Relaxed structures from a DFT study of a free-standing (101) film of 4 cation layers cut from anatase (I41/amd) TiO2; 2×1 cell, with 2 HCl taken up on each face per 39 Å² cell

They can include metastable forms, forms that only their symmetry keeps from distorting, and reference structures, such as a clean host or a free molecule. Many lattices were held, and may come from another functional. Learned potentials proposed many of the starting structures, and made any amorphous part.

A film (4 Cl, 4 H, 32 O and 16 Ti atoms), relaxed in r2SCAN+rVV10:
56
Lattice="7.5494 0 0 1.8873 5.1251 0 0 0 29.9" pbc="T T F"
Cl 1.888 0.24 6.986
Cl 5.663 0.24 6.986
H 3.776 2.429 7.614
H 7.551 2.429 7.614
O 3.776 2.779 8.515
O 7.551 2.779 8.515
Ti 3.777 4.663 9.143
Ti 7.551 4.663 9.143
O 1.889 4.996 9.369
O 5.663 4.996 9.369
O 1.888 1.301 10.023
O 5.663 1.301 10.023
Ti 3.775 1.675 10.179
Ti 7.549 1.676 10.179
O 3.775 3.547 10.803
O 7.55 3.547 10.803
O 3.775 1.42 12.042
O 7.55 1.42 12.042
Ti 3.775 3.295 12.694
Ti 7.549 3.295 12.694
O 1.887 3.66 12.874
O 5.661 3.66 12.874
O 3.774 5.11 13.491
O 7.548 5.11 13.491
Ti 3.773 0.352 13.677
Ti 7.548 0.352 13.677
O 3.773 2.227 14.349
O 7.548 2.227 14.349
O 3.773 0.076 15.551
O 7.547 0.076 15.551
Ti 3.772 1.951 16.223
Ti 7.547 1.951 16.223
O 1.885 2.318 16.408
O 5.659 2.318 16.408
O 3.772 3.768 17.026
O 7.547 3.768 17.026
Ti 1.885 4.133 17.206
Ti 5.659 4.133 17.206
O 3.771 0.883 17.857
O 7.546 0.883 17.857
O 1.883 3.882 19.097
O 5.658 3.882 19.097
Ti 3.77 0.628 19.721
Ti 7.545 0.628 19.721
O 1.882 1.002 19.877
O 5.657 1.002 19.877
O 3.77 2.432 20.531
O 7.544 2.432 20.531
Ti 1.882 2.765 20.757
Ti 5.657 2.765 20.757
O 1.882 4.649 21.385
O 5.657 4.649 21.385
H 1.883 4.999 22.285
H 5.657 4.999 22.285
Cl 1.881 2.063 22.914
Cl 5.656 2.063 22.914
